Relaxed structures from a DFT study of Cu substituting for Al at the (211) twin boundary in θ-CuAl2

They can include metastable forms and reference structures, such as a clean host or a free molecule. Learned potentials proposed many of the starting structures, and made any amorphous part.

A periodic cell (Al95Cu49), relaxed in r2SCAN with the first 24 atoms held:
144
Lattice="6.8402 -4.8015 0 1.689 9.603 0 0 0 28.1067" pbc="T T T"
Cu 1.464 2.077 0.713
Cu 2.308 6.878 0.713
Al 4.456 -0.753 1.02
Al 5.3 4.048 1.02
Al 5.98 -3.622 1.318
Al 6.825 1.18 1.318
Al 1.536 -0.371 1.495
Al 2.381 4.43 1.495
Al 3.8 1.877 1.702
Al 4.644 6.678 1.702
Cu 6.787 -1.255 1.821
Cu 7.631 3.546 1.821
Cu 1.587 2.341 26.371
Cu 2.431 7.142 26.371
Al 5.429 0.671 26.752
Al 6.273 5.473 26.752
Al 0.71 0.084 27.033
Al 1.554 4.885 27.033
Al 2.979 -1.721 27.088
Al 3.823 3.08 27.088
Al 6.177 -1.979 27.387
Al 7.022 2.823 27.387
Cu 3.087 0.707 27.653
Cu 3.932 5.509 27.653
Cu 5.319 0.289 3.06
Cu 6.164 5.09 3.059
Al 1.449 2.046 3.264
Al 2.294 6.847 3.265
Al 5.306 -2.197 3.711
Al 2.995 -0.583 3.681
Al 6.149 2.606 3.711
Al 3.839 4.218 3.68
Al 7.626 -0.096 4.013
Al 8.472 4.706 4.013
Cu 3.795 1.748 4.244
Cu 4.642 6.549 4.243
Cu 2.279 3.2 5.409
Cu 3.126 8.003 5.406
Al 5.282 0.205 5.616
Al 6.13 5.009 5.616
Al 6.778 -2.455 5.94
Al 7.626 2.351 5.938
Al 2.295 0.733 6.066
Al 3.138 5.537 6.061
Al 3.793 -1.917 6.361
Al 4.634 2.89 6.358
Cu 7.621 -0.129 6.568
Cu 8.47 4.674 6.571
Cu 6.12 1.343 7.736
Cu 5.278 -3.47 7.751
Al 2.272 3.121 7.965
Al 3.124 7.925 7.961
Al 3.78 0.477 8.303
Al 4.614 5.28 8.3
Al 6.105 -1.136 8.36
Al 6.954 3.662 8.368
Al 0.789 0.985 8.704
Al 1.63 5.799 8.689
Cu 3.773 -2.002 8.912
Cu 4.618 2.821 8.906
Cu 2.291 -0.557 10.107
Cu 3.109 4.263 10.09
Al 5.245 -3.557 10.297
Al 6.114 1.307 10.274
Al 0.8 3.382 10.542
Al 1.634 8.176 10.558
Al 3.148 1.801 10.737
Al 3.998 6.559 10.777
Al 4.63 -0.824 11.017
Al 5.353 3.959 11.121
Cu 0.782 0.881 11.249
Cu 1.612 5.709 11.223
Cu 6.123 -2.35 12.309
Cu 6.946 2.428 12.341
Al 2.281 -0.706 12.687
Cu 3.052 4.087 12.768
Al 7.118 -0.14 13.016
Al 4.651 1.8 13.043
Al 7.869 4.697 12.997
Al 5.586 6.51 13.034
Al 1.593 2.001 13.264
Al 2.403 6.677 13.309
Cu 4.655 -0.684 13.573
Cu 5.506 4.092 13.634
Cu 6.281 -2.062 14.753
Cu 7.126 2.718 14.778
Al 3.271 0.742 15.068
Al 4.122 5.524 15.064
Al 1.83 3.625 15.294
Al 2.626 8.402 15.32
Al 6.213 0.362 15.549
Al 7.049 5.174 15.548
Al 3.933 -1.882 15.742
Cu 0.947 1.254 15.846
Al 4.783 2.906 15.773
Cu 1.798 6.054 15.882
Cu 2.398 -0.296 17.1
Cu 3.247 4.508 17.115
Al 6.273 -2.048 17.303
Al 7.126 2.75 17.328
Al 4.727 0.581 17.721
Al 2.414 2.194 17.734
Al 5.569 5.382 17.727
Al 3.259 6.998 17.757
Al 0.092 0.103 18.05
Al 0.936 4.89 18.063
Cu 3.921 -1.748 18.288
Cu 4.768 3.05 18.3
Cu 5.431 -3.199 19.456
Cu 6.274 1.595 19.465
Al 2.419 -0.211 19.658
Al 3.268 4.591 19.666
Al 0.93 2.446 19.979
Al 1.772 7.248 19.983
Al 5.411 -0.737 20.113
Al 6.258 4.067 20.115
Al 3.914 1.906 20.407
Al 4.759 6.712 20.404
Cu 0.078 0.124 20.613
Cu 0.923 4.921 20.62
Cu 2.42 3.45 21.785
Cu 3.263 8.255 21.783
Al 5.424 -3.128 22.014
Al 6.27 1.671 22.019
Al 3.92 -0.492 22.351
Al 1.583 1.126 22.408
Al 4.765 4.31 22.352
Al 2.43 5.927 22.407
Al 6.912 -0.997 22.755
Al 7.755 3.808 22.753
Cu 3.922 1.978 22.957
Cu 4.766 6.781 22.955
Cu 5.408 0.538 24.167
Cu 6.253 5.341 24.166
Al 2.421 3.503 24.322
Al 3.265 8.306 24.322
Al 6.902 -3.391 24.602
Al 7.747 1.411 24.602
Al 4.529 -1.79 24.815
Al 5.375 3.013 24.815
Al 3.075 0.807 25.085
Al 3.921 5.61 25.085
Cu 6.911 -0.91 25.308
Cu 7.755 3.893 25.309

A periodic cell (Al95Cu49), relaxed in r2SCAN with the first 24 atoms held:
144
Lattice="6.8402 -4.8015 0 1.689 9.603 0 0 0 28.1067" pbc="T T T"
Cu 1.464 2.077 0.713
Cu 2.308 6.878 0.713
Al 4.456 -0.753 1.02
Al 5.3 4.048 1.02
Al 5.98 -3.622 1.318
Al 6.825 1.18 1.318
Al 1.536 -0.371 1.495
Al 2.381 4.43 1.495
Al 3.8 1.877 1.702
Al 4.644 6.678 1.702
Cu 6.787 -1.255 1.821
Cu 7.631 3.546 1.821
Cu 1.587 2.341 26.371
Cu 2.431 7.142 26.371
Al 5.429 0.671 26.752
Al 6.273 5.473 26.752
Al 0.71 0.084 27.033
Al 1.554 4.885 27.033
Al 2.979 -1.721 27.088
Al 3.823 3.08 27.088
Al 6.177 -1.979 27.387
Al 7.022 2.823 27.387
Cu 3.087 0.707 27.653
Cu 3.932 5.509 27.653
Cu 5.322 0.29 3.061
Cu 6.167 5.091 3.059
Al 1.453 2.048 3.266
Al 2.298 6.85 3.268
Al 5.31 -2.196 3.712
Al 2.997 -0.58 3.68
Al 6.152 2.608 3.71
Al 3.843 4.222 3.682
Al 7.631 -0.095 4.012
Al 8.476 4.706 4.016
Cu 3.801 1.75 4.244
Cu 4.648 6.551 4.245
Cu 2.288 3.204 5.41
Cu 3.135 8.006 5.412
Al 5.29 0.21 5.62
Al 6.139 5.013 5.62
Al 6.789 -2.446 5.94
Al 7.635 2.36 5.938
Al 2.305 0.739 6.068
Al 3.15 5.541 6.069
Al 3.797 -1.913 6.365
Al 4.642 2.896 6.359
Cu 7.635 -0.116 6.565
Cu 8.48 4.682 6.574
Cu 6.134 1.355 7.735
Cu 5.29 -3.459 7.753
Al 2.284 3.137 7.965
Al 3.123 7.928 7.973
Al 3.788 0.489 8.305
Al 4.635 5.287 8.305
Al 6.112 -1.12 8.35
Al 6.986 3.665 8.385
Al 0.802 1.004 8.704
Al 1.64 5.801 8.707
Cu 3.78 -1.986 8.915
Cu 4.628 2.822 8.911
Cu 2.28 -0.539 10.106
Cu 3.135 4.267 10.112
Al 5.289 -3.503 10.289
Al 6.122 1.283 10.266
Al 0.788 3.403 10.541
Al 1.632 8.221 10.63
Al 3.14 1.79 10.745
Al 3.99 6.596 10.758
Al 4.595 -0.805 11.04
Al 5.444 3.957 11.056
Cu 0.793 0.941 11.246
Cu 1.626 5.704 11.261
Cu 6.098 -2.304 12.315
Cu 6.921 2.408 12.34
Cu 7.457 4.824 12.589
Al 2.221 -0.671 12.694
Al 3.071 4.094 12.702
Al 6.984 -0.083 13
Al 4.673 1.696 13.019
Al 5.54 6.514 13.022
Al 2.358 6.791 13.328
Al 1.445 1.922 13.358
Cu 4.581 -0.712 13.598
Cu 5.392 4.036 13.606
Cu 6.253 -2.028 14.765
Cu 7.078 2.706 14.753
Al 3.223 0.741 15.076
Al 4.079 5.533 15.062
Al 7.042 5.186 15.279
Al 1.745 3.608 15.363
Al 2.554 8.424 15.364
Al 6.163 0.378 15.567
Al 3.898 -1.897 15.748
Al 4.742 2.906 15.762
Cu 0.896 1.248 15.877
Cu 1.759 6.045 15.877
Cu 2.375 -0.3 17.115
Cu 3.231 4.51 17.117
Al 6.248 -2.049 17.312
Al 7.094 2.755 17.304
Al 5.623 5.362 17.621
Al 4.69 0.579 17.74
Al 3.251 6.981 17.749
Al 2.389 2.191 17.752
Al 0.06 0.081 18.049
Al 0.916 4.89 18.066
Cu 3.901 -1.768 18.286
Cu 4.749 3.058 18.293
Cu 5.412 -3.215 19.445
Cu 6.258 1.597 19.456
Al 2.405 -0.223 19.662
Al 3.251 4.588 19.667
Al 0.91 2.444 19.983
Al 1.758 7.243 19.98
Al 5.394 -0.744 20.107
Al 6.237 4.068 20.1
Al 3.9 1.904 20.404
Al 4.747 6.7 20.403
Cu 0.063 0.115 20.613
Cu 0.904 4.919 20.621
Cu 2.406 3.446 21.786
Cu 3.252 8.249 21.786
Al 5.413 -3.135 22.01
Al 6.256 1.67 22.013
Al 3.91 -0.497 22.348
Al 4.755 4.306 22.35
Al 1.573 1.12 22.404
Al 2.421 5.922 22.402
Al 6.899 -1.001 22.753
Al 7.746 3.804 22.753
Cu 3.913 1.974 22.956
Cu 4.759 6.776 22.957
Cu 5.403 0.537 24.164
Cu 6.248 5.337 24.166
Al 2.414 3.501 24.321
Al 3.26 8.303 24.321
Al 6.899 -3.393 24.603
Al 7.744 1.409 24.601
Al 4.526 -1.792 24.812
Al 5.369 3.01 24.813
Al 3.073 0.805 25.088
Al 3.917 5.605 25.087
Cu 6.906 -0.91 25.309
Cu 7.752 3.891 25.309

A slab (Al95Cu49), relaxed in r2SCAN with the first 24 atoms held:
144
Lattice="6.8402 -4.8015 0 1.689 9.603 0 0 0 39.64" pbc="T T F"
Cu 1.571 2.317 17.955
Cu 2.416 7.118 17.955
Al 5.417 0.649 18.338
Al 6.262 5.45 18.338
Al 0.703 0.057 18.611
Al 1.547 4.858 18.611
Al 2.96 -1.743 18.666
Al 3.805 3.059 18.666
Al 6.166 -2.003 18.966
Al 7.01 2.799 18.966
Cu 3.075 0.682 19.226
Cu 3.92 5.484 19.226
Cu 1.445 2.041 20.403
Cu 2.289 6.843 20.403
Al 4.431 -0.789 20.708
Al 5.276 4.013 20.708
Al 5.963 -3.666 20.989
Al 6.808 1.135 20.989
Al 1.511 -0.405 21.178
Al 2.356 4.396 21.178
Al 3.778 1.839 21.382
Al 4.623 6.64 21.382
Cu 6.763 -1.296 21.505
Cu 7.607 3.505 21.505
Cu 6.273 -1.975 6.477
Cu 7.117 2.827 6.476
Al 3.36 1.127 6.883
Al 4.205 5.928 6.884
Al 6.204 0.475 6.98
Al 7.049 5.277 6.981
Al 1.708 3.533 7.051
Al 2.551 8.335 7.052
Al 4.052 -1.525 7.244
Al 4.897 3.276 7.244
Cu 0.912 1.219 7.472
Cu 1.757 6.02 7.471
Cu 2.39 -0.259 8.719
Cu 3.235 4.543 8.719
Al 6.267 -2.083 8.967
Al 7.111 2.718 8.967
Al 4.766 0.567 9.299
Al 5.61 5.369 9.299
Al 2.396 2.202 9.423
Al 3.241 7.003 9.423
Al 0.069 0.074 9.653
Al 0.914 4.876 9.653
Cu 3.916 -1.747 9.846
Cu 4.761 3.054 9.846
Cu 5.396 -3.219 11.071
Cu 6.241 1.583 11.07
Al 2.409 -0.238 11.268
Al 3.253 4.564 11.268
Al 0.892 2.425 11.589
Al 1.737 7.227 11.589
Al 5.387 -0.747 11.685
Al 6.232 4.054 11.684
Al 3.903 1.904 11.991
Al 4.747 6.705 11.991
Cu 0.053 0.095 12.216
Cu 0.898 4.896 12.216
Cu 2.397 3.426 13.381
Cu 3.241 8.228 13.381
Al 5.399 -3.161 13.615
Al 6.243 1.64 13.615
Al 3.896 -0.515 13.93
Al 4.74 4.286 13.93
Al 1.565 1.103 13.999
Al 2.41 5.904 13.999
Al 6.888 -1.027 14.344
Al 7.733 3.774 14.344
Cu 3.903 1.956 14.551
Cu 4.747 6.758 14.552
Cu 5.387 0.51 15.748
Cu 6.232 5.311 15.747
Al 2.401 3.474 15.911
Al 3.246 8.275 15.912
Al 6.879 -3.412 16.192
Al 7.724 1.389 16.192
Al 4.513 -1.815 16.405
Al 5.358 2.987 16.405
Al 3.059 0.781 16.673
Al 3.904 5.582 16.672
Cu 6.894 -0.931 16.895
Cu 7.739 3.871 16.895
Cu 5.306 0.256 22.736
Cu 6.15 5.056 22.74
Al 1.435 2.011 22.947
Al 2.28 6.813 22.947
Al 5.288 -2.231 23.384
Al 2.982 -0.616 23.354
Al 6.131 2.57 23.385
Al 3.825 4.185 23.357
Al 7.614 -0.13 23.693
Al 8.458 4.672 23.689
Cu 3.782 1.711 23.923
Cu 4.627 6.513 23.924
Cu 2.275 3.169 25.088
Cu 3.116 7.974 25.081
Al 5.285 0.174 25.292
Al 6.123 4.971 25.291
Al 6.774 -2.478 25.613
Al 7.618 2.319 25.614
Al 2.283 0.703 25.735
Al 3.121 5.509 25.736
Al 3.787 -1.95 26.024
Al 4.629 2.843 26.033
Cu 7.622 -0.154 26.241
Cu 8.465 4.647 26.243
Cu 5.279 -3.491 27.414
Cu 6.13 1.313 27.427
Al 3.129 7.929 27.645
Al 2.28 3.125 27.659
Al 3.784 0.461 27.946
Al 6.111 -1.157 28.034
Al 6.953 3.642 28.039
Al 4.618 5.267 27.962
Al 0.789 0.982 28.371
Al 1.635 5.78 28.373
Cu 3.779 -2.007 28.562
Cu 4.625 2.8 28.572
Cu 2.3 -0.537 29.792
Cu 3.147 4.272 29.816
Al 5.305 -3.506 29.983
Al 6.141 1.288 30.015
Al 0.765 3.425 30.203
Al 1.612 8.234 30.2
Al 3.142 1.768 30.288
Al 4.008 6.581 30.332
Al 4.647 -0.883 30.664
Al 5.511 3.946 30.675
Cu 0.762 0.951 30.906
Cu 1.635 5.792 30.922
Cu 6.177 -2.34 32.168
Cu 6.973 2.423 32.199
Al 2.465 -0.113 32.406
Cu 1.936 2.549 32.369
Al 3.301 4.57 32.464
Al 7.821 4.761 32.596
Al 5.485 6.543 32.636
Al 7.112 -0.106 32.689
Al 4.533 1.803 32.698
Al 2.634 7.248 32.721
Cu 4.717 -0.655 33.121
Cu 5.54 4.101 33.17

A slab (Al95Cu49), relaxed in r2SCAN with the first 24 atoms held:
144
Lattice="6.8402 -4.8015 0 1.689 9.603 0 0 0 39.64" pbc="T T F"
Cu 1.571 2.317 17.955
Cu 2.416 7.118 17.955
Al 5.417 0.649 18.338
Al 6.262 5.45 18.338
Al 0.703 0.057 18.611
Al 1.547 4.858 18.611
Al 2.96 -1.743 18.666
Al 3.805 3.059 18.666
Al 6.166 -2.003 18.966
Al 7.01 2.799 18.966
Cu 3.075 0.682 19.226
Cu 3.92 5.484 19.226
Cu 1.445 2.041 20.403
Cu 2.289 6.843 20.403
Al 4.431 -0.789 20.708
Al 5.276 4.013 20.708
Al 5.963 -3.666 20.989
Al 6.808 1.135 20.989
Al 1.511 -0.405 21.178
Al 2.356 4.396 21.178
Al 3.778 1.839 21.382
Al 4.623 6.64 21.382
Cu 6.763 -1.296 21.505
Cu 7.607 3.505 21.505
Cu 6.272 -1.976 6.478
Cu 7.117 2.826 6.477
Al 3.36 1.126 6.884
Al 4.204 5.928 6.884
Al 6.204 0.474 6.981
Al 7.048 5.275 6.982
Al 1.707 3.532 7.053
Al 2.551 8.334 7.053
Al 4.052 -1.526 7.245
Al 4.896 3.276 7.244
Cu 0.912 1.218 7.472
Cu 1.756 6.019 7.471
Cu 2.39 -0.26 8.72
Cu 3.234 4.542 8.72
Al 6.267 -2.083 8.968
Al 7.111 2.718 8.967
Al 4.765 0.567 9.3
Al 5.609 5.368 9.3
Al 2.396 2.201 9.424
Al 3.241 7.002 9.424
Al 0.069 0.073 9.654
Al 0.914 4.875 9.653
Cu 3.916 -1.748 9.847
Cu 4.76 3.053 9.846
Cu 5.396 -3.22 11.071
Cu 6.24 1.582 11.071
Al 2.409 -0.239 11.269
Al 3.253 4.563 11.268
Al 0.892 2.425 11.59
Al 1.736 7.226 11.59
Al 5.387 -0.748 11.685
Al 6.231 4.054 11.685
Al 3.903 1.904 11.992
Al 4.747 6.704 11.992
Cu 0.053 0.094 12.216
Cu 0.898 4.896 12.217
Cu 2.396 3.426 13.382
Cu 3.241 8.227 13.382
Al 5.398 -3.162 13.615
Al 6.243 1.639 13.615
Al 3.895 -0.516 13.931
Al 4.74 4.286 13.931
Al 1.565 1.102 13.999
Al 2.409 5.904 13.999
Al 6.887 -1.028 14.344
Al 7.732 3.773 14.344
Cu 3.903 1.955 14.551
Cu 4.747 6.757 14.551
Cu 5.386 0.509 15.748
Cu 6.231 5.31 15.748
Al 2.401 3.473 15.912
Al 3.245 8.275 15.912
Al 6.879 -3.413 16.192
Al 7.723 1.389 16.192
Al 4.513 -1.815 16.404
Al 5.358 2.986 16.405
Al 3.059 0.78 16.673
Al 3.904 5.583 16.673
Cu 6.893 -0.931 16.895
Cu 7.739 3.871 16.895
Cu 5.306 0.255 22.737
Cu 6.149 5.057 22.737
Al 1.435 2.009 22.948
Al 2.281 6.813 22.947
Al 5.287 -2.231 23.383
Al 2.98 -0.616 23.355
Al 6.13 2.571 23.382
Al 3.824 4.189 23.36
Al 7.614 -0.127 23.691
Al 8.457 4.668 23.693
Cu 3.783 1.711 23.924
Cu 4.627 6.515 23.924
Cu 2.272 3.171 25.086
Cu 3.117 7.972 25.091
Al 5.279 0.172 25.291
Al 6.127 4.978 25.291
Al 6.771 -2.481 25.606
Al 7.62 2.323 25.613
Al 2.275 0.706 25.73
Al 3.129 5.506 25.74
Al 3.78 -1.954 26.038
Al 4.63 2.854 26.028
Cu 7.621 -0.147 26.24
Cu 8.464 4.65 26.247
Cu 5.275 -3.493 27.424
Cu 6.125 1.323 27.419
Al 2.28 3.13 27.65
Al 3.12 7.932 27.66
Al 3.772 0.452 27.927
Al 6.07 -1.153 27.982
Al 6.951 3.652 28.041
Al 4.602 5.268 27.977
Al 0.786 0.982 28.389
Al 1.633 5.783 28.378
Cu 3.773 -2.017 28.591
Cu 4.623 2.816 28.569
Cu 2.279 -0.538 29.816
Cu 3.105 4.239 29.851
Al 5.352 -3.49 30.007
Al 6.13 1.328 29.99
Al 0.695 3.454 30.127
Al 1.595 8.267 30.211
Al 3.193 1.723 30.256
Al 3.961 6.601 30.327
Al 4.649 -0.876 30.682
Al 5.468 3.992 30.709
Cu 1.583 5.77 30.924
Cu 0.851 1.053 30.983
Cu 6.243 -2.31 32.232
Cu 6.968 2.49 32.157
Cu 3.55 5.064 32.276
Al 2.436 -0.197 32.423
Al 2.158 2.968 32.398
Al 6.901 0.037 32.62
Al 4.628 1.682 32.629
Al 7.794 4.785 32.599
Al 5.518 6.536 32.733
Al 2.54 7.242 32.767
Cu 4.646 -0.739 33.159
Cu 5.483 4.055 33.2

A slab (Al95Cu49), relaxed in r2SCAN with the first 24 atoms held:
144
Lattice="6.8402 -4.8015 0 1.689 9.603 0 0 0 39.64" pbc="T T F"
Cu 1.571 2.317 17.955
Cu 2.416 7.118 17.955
Al 5.417 0.649 18.338
Al 6.262 5.45 18.338
Al 0.703 0.057 18.611
Al 1.547 4.858 18.611
Al 2.96 -1.743 18.666
Al 3.805 3.059 18.666
Al 6.166 -2.003 18.966
Al 7.01 2.799 18.966
Cu 3.075 0.682 19.226
Cu 3.92 5.484 19.226
Cu 1.445 2.041 20.403
Cu 2.289 6.843 20.403
Al 4.431 -0.789 20.708
Al 5.276 4.013 20.708
Al 5.963 -3.666 20.989
Al 6.808 1.135 20.989
Al 1.511 -0.405 21.178
Al 2.356 4.396 21.178
Al 3.778 1.839 21.382
Al 4.623 6.64 21.382
Cu 6.763 -1.296 21.505
Cu 7.607 3.505 21.505
Cu 6.272 -1.976 6.477
Cu 7.115 2.826 6.477
Al 3.359 1.126 6.883
Al 4.204 5.928 6.886
Al 6.203 0.474 6.98
Al 7.047 5.275 6.983
Al 1.706 3.533 7.052
Al 2.549 8.335 7.054
Al 4.052 -1.525 7.245
Al 4.895 3.275 7.245
Cu 0.911 1.218 7.472
Cu 1.756 6.019 7.471
Cu 2.389 -0.259 8.719
Cu 3.234 4.542 8.72
Al 6.266 -2.083 8.968
Al 7.11 2.718 8.968
Al 4.765 0.567 9.299
Al 5.608 5.369 9.301
Al 2.396 2.201 9.423
Al 3.24 7.003 9.424
Al 0.068 0.073 9.653
Al 0.913 4.875 9.653
Cu 3.915 -1.748 9.846
Cu 4.76 3.054 9.847
Cu 5.395 -3.219 11.071
Cu 6.24 1.582 11.071
Al 2.408 -0.239 11.268
Al 3.253 4.563 11.269
Al 0.891 2.425 11.59
Al 1.736 7.226 11.589
Al 5.386 -0.747 11.685
Al 6.231 4.054 11.685
Al 3.902 1.903 11.992
Al 4.747 6.705 11.992
Cu 0.053 0.094 12.216
Cu 0.897 4.896 12.217
Cu 2.396 3.426 13.382
Cu 3.241 8.227 13.381
Al 5.398 -3.162 13.614
Al 6.242 1.64 13.615
Al 3.895 -0.515 13.931
Al 4.739 4.286 13.93
Al 1.565 1.102 13.999
Al 2.409 5.904 13.999
Al 6.887 -1.028 14.344
Al 7.732 3.774 14.344
Cu 3.902 1.955 14.552
Cu 4.747 6.757 14.553
Cu 5.386 0.509 15.748
Cu 6.231 5.31 15.747
Al 2.401 3.474 15.912
Al 3.245 8.275 15.911
Al 6.879 -3.413 16.192
Al 7.723 1.389 16.193
Al 4.512 -1.815 16.406
Al 5.357 2.987 16.405
Al 3.058 0.781 16.672
Al 3.904 5.582 16.673
Cu 6.894 -0.931 16.895
Cu 7.738 3.871 16.896
Cu 5.307 0.255 22.736
Cu 6.15 5.056 22.739
Al 1.439 2.012 22.948
Al 2.28 6.812 22.948
Al 5.287 -2.23 23.385
Al 2.982 -0.613 23.358
Al 6.128 2.57 23.382
Al 3.823 4.184 23.356
Al 7.616 -0.135 23.694
Al 8.459 4.673 23.688
Cu 3.781 1.711 23.922
Cu 4.627 6.513 23.921
Cu 2.278 3.166 25.096
Cu 3.116 7.978 25.077
Al 5.279 0.174 25.29
Al 6.123 4.974 25.29
Al 6.78 -2.481 25.613
Al 7.621 2.319 25.607
Al 3.121 5.512 25.73
Al 2.306 0.699 25.761
Al 3.785 -1.946 26.022
Al 4.63 2.846 26.03
Cu 7.623 -0.159 26.243
Cu 8.468 4.652 26.239
Cu 5.283 -3.483 27.409
Cu 6.12 1.314 27.405
Al 3.125 7.927 27.636
Al 2.303 3.119 27.673
Al 6.1 -1.15 28.023
Al 3.761 0.511 28.03
Al 6.946 3.646 28.017
Al 4.619 5.278 27.955
Al 0.795 0.975 28.375
Al 1.637 5.778 28.356
Cu 3.772 -1.997 28.552
Cu 4.633 2.823 28.568
Cu 2.264 -0.556 29.786
Cu 3.152 4.287 29.806
Al 6.138 1.309 29.942
Al 5.289 -3.482 29.971
Cu 2.975 1.813 30.185
Al 0.795 3.41 30.154
Al 1.599 8.226 30.18
Al 3.996 6.592 30.326
Al 4.635 -0.826 30.623
Al 5.495 3.955 30.639
Cu 0.732 0.944 30.906
Cu 1.616 5.782 30.899
Cu 6.141 -2.334 32.145
Cu 6.967 2.447 32.139
Al 2.441 -0.228 32.323
Al 4.542 1.721 32.417
Al 3.302 4.612 32.403
Al 6.923 -0.023 32.551
Al 1.813 2.433 32.565
Al 7.773 4.768 32.576
Al 5.443 6.535 32.652
Al 2.581 7.224 32.723
Cu 4.643 -0.703 33.098
Cu 5.503 4.065 33.121

A slab (Al95Cu49), relaxed in r2SCAN with the first 24 atoms held:
144
Lattice="6.8402 -4.8015 0 1.689 9.603 0 0 0 39.64" pbc="T T F"
Cu 1.571 2.317 17.955
Cu 2.416 7.118 17.955
Al 5.417 0.649 18.338
Al 6.262 5.45 18.338
Al 0.703 0.057 18.611
Al 1.547 4.858 18.611
Al 2.96 -1.743 18.666
Al 3.805 3.059 18.666
Al 6.166 -2.003 18.966
Al 7.01 2.799 18.966
Cu 3.075 0.682 19.226
Cu 3.92 5.484 19.226
Cu 1.445 2.041 20.403
Cu 2.289 6.843 20.403
Al 4.431 -0.789 20.708
Al 5.276 4.013 20.708
Al 5.963 -3.666 20.989
Al 6.808 1.135 20.989
Al 1.511 -0.405 21.178
Al 2.356 4.396 21.178
Al 3.778 1.839 21.382
Al 4.623 6.64 21.382
Cu 6.763 -1.296 21.505
Cu 7.607 3.505 21.505
Cu 6.273 -1.975 6.477
Cu 7.117 2.827 6.477
Al 3.36 1.127 6.884
Al 4.205 5.929 6.886
Al 6.204 0.476 6.98
Al 7.049 5.276 6.982
Al 1.706 3.534 7.053
Al 2.551 8.335 7.053
Al 4.053 -1.524 7.245
Al 4.897 3.277 7.245
Cu 0.912 1.219 7.473
Cu 1.757 6.021 7.473
Cu 2.39 -0.258 8.72
Cu 3.235 4.543 8.72
Al 6.267 -2.082 8.968
Al 7.111 2.719 8.968
Al 4.766 0.568 9.299
Al 5.61 5.37 9.301
Al 2.396 2.202 9.424
Al 3.241 7.004 9.424
Al 0.069 0.074 9.654
Al 0.914 4.876 9.654
Cu 3.916 -1.747 9.847
Cu 4.761 3.054 9.847
Cu 5.396 -3.218 11.072
Cu 6.241 1.583 11.071
Al 2.409 -0.238 11.268
Al 3.254 4.564 11.269
Al 0.892 2.426 11.59
Al 1.737 7.227 11.59
Al 5.387 -0.746 11.685
Al 6.232 4.055 11.685
Al 3.903 1.904 11.992
Al 4.747 6.706 11.992
Cu 0.054 0.096 12.216
Cu 0.898 4.897 12.217
Cu 2.397 3.427 13.382
Cu 3.241 8.228 13.382
Al 5.399 -3.16 13.615
Al 6.243 1.641 13.615
Al 3.896 -0.515 13.931
Al 4.74 4.287 13.93
Al 1.566 1.103 13.999
Al 2.41 5.905 13.999
Al 6.888 -1.026 14.344
Al 7.733 3.775 14.344
Cu 3.903 1.956 14.552
Cu 4.747 6.758 14.553
Cu 5.387 0.51 15.748
Cu 6.232 5.311 15.748
Al 2.401 3.474 15.912
Al 3.245 8.276 15.912
Al 6.879 -3.412 16.192
Al 7.723 1.39 16.192
Al 4.512 -1.814 16.406
Al 5.357 2.987 16.405
Al 3.059 0.782 16.673
Al 3.903 5.583 16.673
Cu 6.894 -0.93 16.895
Cu 7.738 3.871 16.895
Cu 5.306 0.256 22.735
Cu 6.151 5.054 22.739
Al 1.437 2.01 22.947
Al 2.281 6.811 22.947
Al 5.289 -2.233 23.385
Al 2.983 -0.62 23.353
Al 6.13 2.57 23.381
Al 3.822 4.181 23.356
Al 7.618 -0.134 23.691
Al 8.462 4.67 23.689
Cu 3.781 1.706 23.925
Cu 4.628 6.508 23.922
Cu 2.278 3.162 25.097
Cu 3.122 7.972 25.08
Al 5.286 0.163 25.286
Al 6.129 4.965 25.288
Al 6.769 -2.478 25.613
Al 7.626 2.31 25.604
Al 2.288 0.702 25.745
Al 3.123 5.503 25.735
Al 3.795 -1.962 26.02
Al 4.635 2.837 26.028
Cu 7.622 -0.167 26.236
Cu 8.474 4.641 26.243
Cu 5.294 -3.5 27.407
Cu 6.136 1.292 27.406
Al 3.132 7.903 27.636
Al 2.283 3.12 27.672
Al 3.808 0.433 27.947
Al 4.635 5.249 27.949
Al 6.964 3.625 28.022
Al 6.173 -1.182 28.099
Al 0.795 0.978 28.381
Al 1.645 5.74 28.373
Cu 3.794 -2.026 28.546
Cu 4.636 2.774 28.554
Cu 2.31 -0.562 29.77
Cu 3.186 4.266 29.793
Al 6.172 1.239 29.944
Al 5.317 -3.525 29.966
Cu 0.851 3.32 30.113
Al 3.089 1.779 30.248
Al 1.63 8.186 30.176
Al 4.031 6.568 30.326
Al 4.67 -0.905 30.633
Al 5.523 3.903 30.642
Cu 0.761 0.899 30.909
Cu 1.662 5.741 30.897
Cu 6.122 -2.425 32.145
Cu 6.989 2.383 32.127
Al 2.448 -0.281 32.357
Al 6.905 -0.12 32.411
Al 3.337 4.548 32.396
Al 4.582 1.666 32.582
Al 1.75 2.446 32.551
Al 7.801 4.696 32.577
Al 5.458 6.461 32.664
Al 2.61 7.161 32.72
Cu 4.654 -0.778 33.115
Cu 5.534 3.998 33.135
